Relaxed structures: Fm-3m VN(100) on P21/c As2Se3(010)

12 cells of VN(100) on 2 of As2Se3(010), with [011] along [100]; the film is strained by +4.6% and −1.0% in the plane and −0.8% along its normal. The learned potential PET-MAD placed the film on the substrate, for up to three pairs of terminations. DFT then relaxed up to 6 Å on each side of the interface, with the rest of the substrate held and the rest of the film rigid, and the same atoms of each slab alone.

The interface (40 As, 72 N, 60 Se and 72 V atoms), relaxed in r2SCAN+rVV10:
244
Lattice="8.6126 0 0 -0.1093 12.1222 0 0 0 50.4" pbc="T T F"
Se 2.314 10.37 7.324
Se 6.62 10.37 7.324
Se 2.379 4.961 7.48
Se 6.686 4.961 7.48
As 3.853 12.05 8.174
As 8.16 12.05 8.174
As 3.94 3.297 8.316
As 8.246 3.297 8.316
Se 0.331 7.639 8.373
Se 4.638 7.639 8.373
Se 2.532 1.573 9.313
Se 6.838 1.573 9.313
As 1.745 9.346 9.407
As 6.052 9.346 9.407
As 1.745 6.024 9.526
As 6.051 6.024 9.526
Se 0.171 11.004 10.231
Se 4.478 11.004 10.231
Se 0.216 4.325 10.408
Se 4.523 4.325 10.408
Se 4.123 7.921 12.308
Se 8.43 7.921 12.308
Se 4.177 1.185 12.593
Se 8.484 1.185 12.593
As 2.615 6.195 13.156
As 6.922 6.195 13.156
As 2.608 2.859 13.374
As 6.914 2.859 13.374
Se 1.806 10.65 13.42
Se 6.112 10.65 13.42
Se 4.013 4.589 14.381
Se 8.32 4.589 14.381
As 0.4 8.92 14.427
As 4.707 8.92 14.427
As 0.517 0.134 14.646
As 4.823 0.134 14.646
Se 1.97 7.246 15.208
Se 6.276 7.246 15.208
Se 2.025 1.86 15.493
Se 6.331 1.86 15.493
Se 2.172 10.262 17.299
Se 6.478 10.262 17.299
Se 2.227 4.877 17.584
Se 6.534 4.877 17.584
As 3.68 11.988 18.147
As 7.987 11.988 18.147
As 3.797 3.203 18.365
As 8.103 3.203 18.365
Se 0.184 7.533 18.411
Se 4.49 7.533 18.411
Se 2.392 1.472 19.372
Se 6.698 1.472 19.372
As 1.589 9.264 19.418
As 5.895 9.264 19.418
As 1.582 5.927 19.636
As 5.888 5.927 19.636
Se 0.02 10.938 20.199
Se 4.326 10.938 20.199
Se 0.074 4.201 20.484
Se 4.38 4.201 20.484
Se 4.123 7.921 22.29
Se 8.43 7.921 22.29
Se 4.177 1.185 22.575
Se 8.484 1.185 22.575
As 2.615 6.195 23.138
As 6.922 6.195 23.138
As 2.608 2.859 23.356
As 6.914 2.859 23.356
Se 1.806 10.65 23.402
Se 6.112 10.65 23.402
Se 4.013 4.589 24.363
Se 8.32 4.589 24.363
As 0.4 8.92 24.409
As 4.707 8.92 24.409
As 0.517 0.134 24.627
As 4.823 0.134 24.627
Se 1.97 7.246 25.19
Se 6.276 7.246 25.19
Se 2.025 1.86 25.475
Se 6.331 1.86 25.475
Se 2.045 10.402 27.279
Se 6.42 10.396 27.362
Se 2.069 4.795 27.473
Se 6.457 4.803 27.574
As 3.56 12.023 28.159
As 7.915 12.077 28.226
As 3.636 3.166 28.3
Se 0.109 7.605 28.288
Se 4.442 7.58 28.309
As 8.017 3.137 28.407
As 1.528 9.245 29.388
As 5.827 9.248 29.424
Se 2.33 1.471 29.489
As 1.545 6.04 29.47
Se 6.643 1.488 29.57
As 5.818 5.998 29.569
Se 4.273 10.9 30.249
Se 0.009 10.845 30.305
Se 4.257 4.301 30.361
Se 8.55 4.476 30.404
N 2.276 8.826 32.735
N 5.146 8.972 32.738
N 7.982 8.986 32.83
N 2.272 11.808 32.81
N 2.26 2.758 32.883
N 5.15 2.839 32.941
N 7.983 2.841 32.923
N 2.253 5.846 32.939
N 5.175 5.949 32.881
N 8.012 6.042 32.859
V 3.67 4.082 33.024
V 0.577 4.375 33
V 6.5 7.547 33.028
V 0.772 7.582 33.026
V 3.637 10.231 32.959
V 0.897 10.348 33.042
N 5.171 11.989 32.955
N 7.997 11.994 33.002
V 1.077 1.196 33.119
V 3.652 1.206 33.092
V 6.56 1.571 33.076
V 6.682 4.482 33.079
V 3.828 7.417 33.052
V 6.656 10.557 33.073
V 2.119 5.836 34.788
V 5.069 8.744 34.804
V 2.209 9.003 34.834
V 2.511 2.885 34.924
V 8.097 5.809 34.858
V 5.137 6.062 34.904
N 3.584 7.371 34.946
N 6.65 7.414 34.925
V 8.122 8.885 34.902
N 6.549 10.311 34.945
N 3.725 10.406 34.896
V 2.205 11.847 34.889
V 5.298 11.92 34.916
N 3.785 1.233 34.973
N 0.897 1.33 34.977
N 6.61 1.443 34.964
V 4.956 2.894 35.02
V 8.026 2.987 34.981
N 0.898 4.299 34.97
N 6.541 4.406 34.966
N 3.731 4.504 34.95
N 0.859 7.378 34.955
N 0.768 10.479 34.988
V 7.786 11.974 34.997
N 8.021 5.987 36.945
N 2.386 8.913 36.925
N 5.139 8.882 36.914
V 6.603 1.173 37.003
V 1.133 1.31 36.995
V 3.52 1.375 37.001
N 8.064 2.725 36.985
N 5.174 2.857 37.004
N 2.297 2.983 36.964
V 6.827 4.331 36.981
V 0.636 4.394 37.036
V 3.731 4.579 37.027
N 5.212 5.818 36.954
N 2.235 5.916 36.988
V 3.781 7.303 36.984
V 6.442 7.351 37.01
V 0.849 7.643 37.04
N 7.899 8.907 36.956
V 0.841 10.162 37.032
V 3.878 10.417 37.026
V 6.484 10.481 36.954
N 2.248 11.831 36.968
N 8.005 11.916 37.005
N 5.052 11.982 36.965
N 0.886 1.341 38.979
N 3.757 1.341 38.979
N 6.628 1.341 38.979
V 2.308 2.856 38.979
V 5.179 2.856 38.979
V 8.05 2.856 38.979
N 0.859 4.371 38.979
N 3.73 4.371 38.979
N 6.601 4.371 38.979
V 2.281 5.887 38.979
V 5.152 5.887 38.979
V 8.023 5.887 38.979
N 0.832 7.402 38.979
N 3.703 7.402 38.979
N 6.573 7.402 38.979
V 2.253 8.917 38.979
V 5.124 8.917 38.979
V 7.995 8.917 38.979
N 0.804 10.432 38.979
N 3.675 10.432 38.979
N 6.546 10.432 38.979
V 2.226 11.948 38.979
V 5.097 11.948 38.979
V 7.968 11.948 38.979
N 2.315 2.857 41
N 5.185 2.857 41
N 8.056 2.857 41
N 2.287 5.887 41
N 5.158 5.887 41
N 8.029 5.887 41
N 2.26 8.918 41
N 5.131 8.918 41
N 8.002 8.918 41
N 2.233 11.949 41
N 5.103 11.949 41
N 7.974 11.949 41
V 0.891 1.341 41.086
V 3.762 1.341 41.086
V 6.633 1.341 41.086
V 0.864 4.372 41.086
V 3.735 4.372 41.086
V 6.606 4.372 41.086
V 0.837 7.402 41.086
V 3.707 7.402 41.086
V 6.578 7.402 41.086
V 0.809 10.433 41.086
V 3.68 10.433 41.086
V 6.551 10.433 41.086
V 2.313 2.858 42.884
V 5.184 2.858 42.884
V 8.055 2.858 42.884
V 2.285 5.888 42.884
V 5.156 5.888 42.884
V 8.027 5.888 42.884
V 2.258 8.919 42.884
V 5.129 8.919 42.884
V 8 8.919 42.884
V 2.231 11.949 42.884
V 5.102 11.949 42.884
V 7.972 11.949 42.884
N 0.895 1.344 43.11
N 3.765 1.344 43.11
N 6.636 1.344 43.11
N 0.867 4.374 43.11
N 3.738 4.374 43.11
N 6.609 4.374 43.11
N 0.84 7.405 43.11
N 3.711 7.405 43.11
N 6.582 7.405 43.11
N 0.812 10.435 43.11
N 3.683 10.435 43.11
N 6.554 10.435 43.11

The strained slab of Fm-3m VN(100) alone (72 N and 72 V atoms), relaxed in r2SCAN+rVV10:
144
Lattice="8.6126 0 0 -0.1093 12.1222 0 0 0 24" pbc="T T F"
N 2.202 0.034 6.828
N 5.077 0.135 6.847
N 4.804 6.158 6.789
N 7.707 6.412 6.791
N 1.972 9.151 6.8
N 7.947 0.278 6.938
N 2.088 3.035 6.938
N 4.931 3.176 6.899
N 1.955 6.159 6.873
N 4.791 9.165 6.865
N 7.688 9.404 6.865
N 7.734 3.408 6.997
V 3.647 1.506 7.119
V 6.296 1.832 7.14
V 3.462 4.397 7.119
V 6.36 4.925 7.118
V 0.409 4.966 7.123
V 3.402 7.484 7.076
V 6.119 7.721 7.088
V 0.434 7.99 7.088
V 3.352 10.507 7.076
V 0.671 10.701 7.141
V 6.486 11.038 7.106
V 0.899 1.494 7.17
V 2.072 0.138 8.941
V 5.177 0.2 8.905
V 1.937 6.212 8.929
V 7.826 6.164 8.871
V 4.906 6.392 8.852
V 4.812 9.174 8.902
V 2.014 9.332 8.909
V 7.71 0.222 9.026
N 3.572 1.563 9.014
N 0.661 1.694 9.031
N 6.403 1.821 9.013
V 2.249 3.171 9.013
V 4.736 3.223 9.037
N 0.657 4.669 9.023
N 3.474 4.814 9.004
N 6.267 4.775 9.003
N 3.374 7.725 8.977
N 0.574 7.751 8.986
N 6.375 7.774 8.98
V 7.797 9.282 8.964
N 6.296 10.707 8.982
N 0.548 10.82 9.044
N 3.47 10.79 8.96
V 7.762 3.4 9.084
N 2.108 0.064 11.009
N 7.855 0.125 11.034
N 4.926 0.222 10.979
V 6.367 1.511 11.032
V 0.882 1.656 11.037
V 3.297 1.73 11.048
N 4.924 3.216 11.044
N 2.046 3.336 11.023
V 6.551 4.67 11.009
N 4.937 6.171 10.961
N 1.956 6.282 11.013
N 7.765 6.323 10.977
N 2.127 9.247 10.979
N 4.872 9.216 10.985
N 7.622 9.259 11.004
N 7.818 3.069 11.05
V 0.378 4.731 11.075
V 3.46 4.956 11.088
V 3.508 7.641 11.078
V 6.176 7.651 11.075
V 0.553 7.982 11.075
V 0.588 10.502 11.051
V 3.626 10.8 11.084
V 6.195 10.8 11.062
V 2.084 0.174 13.024
V 4.955 0.174 13.024
V 7.826 0.174 13.024
N 0.635 1.689 13.024
N 3.506 1.689 13.024
N 6.377 1.689 13.024
V 2.057 3.205 13.024
V 4.928 3.205 13.024
V 7.799 3.205 13.024
N 0.608 4.72 13.024
N 3.479 4.72 13.024
N 6.35 4.72 13.024
V 2.03 6.235 13.024
V 4.901 6.235 13.024
V 7.772 6.235 13.024
N 0.581 7.75 13.024
N 3.452 7.75 13.024
N 6.322 7.75 13.024
V 2.002 9.266 13.024
V 4.873 9.266 13.024
V 7.744 9.266 13.024
N 0.553 10.781 13.024
N 3.424 10.781 13.024
N 6.295 10.781 13.024
N 2.091 0.175 15.045
N 4.962 0.175 15.045
N 7.833 0.175 15.045
N 2.064 3.206 15.045
N 4.934 3.206 15.045
N 7.805 3.206 15.045
N 2.036 6.236 15.045
N 4.907 6.236 15.045
N 7.778 6.236 15.045
N 2.009 9.267 15.045
N 4.88 9.267 15.045
N 7.751 9.267 15.045
V 0.64 1.69 15.131
V 3.511 1.69 15.131
V 6.382 1.69 15.131
V 0.613 4.72 15.131
V 3.484 4.72 15.131
V 6.355 4.72 15.131
V 0.585 7.751 15.131
V 3.456 7.751 15.131
V 6.327 7.751 15.131
V 0.558 10.781 15.131
V 3.429 10.781 15.131
V 6.3 10.781 15.131
V 2.089 0.176 16.929
V 4.96 0.176 16.929
V 7.831 0.176 16.929
V 2.062 3.206 16.929
V 4.933 3.206 16.929
V 7.804 3.206 16.929
V 2.035 6.237 16.929
V 4.905 6.237 16.929
V 7.776 6.237 16.929
V 2.007 9.267 16.929
V 4.878 9.267 16.929
V 7.749 9.267 16.929
N 0.643 1.692 17.155
N 3.514 1.692 17.155
N 6.385 1.692 17.155
N 0.616 4.723 17.155
N 3.487 4.723 17.155
N 6.358 4.723 17.155
N 0.589 7.753 17.155
N 3.46 7.753 17.155
N 6.331 7.753 17.155
N 0.562 10.784 17.155
N 3.432 10.784 17.155
N 6.303 10.784 17.155
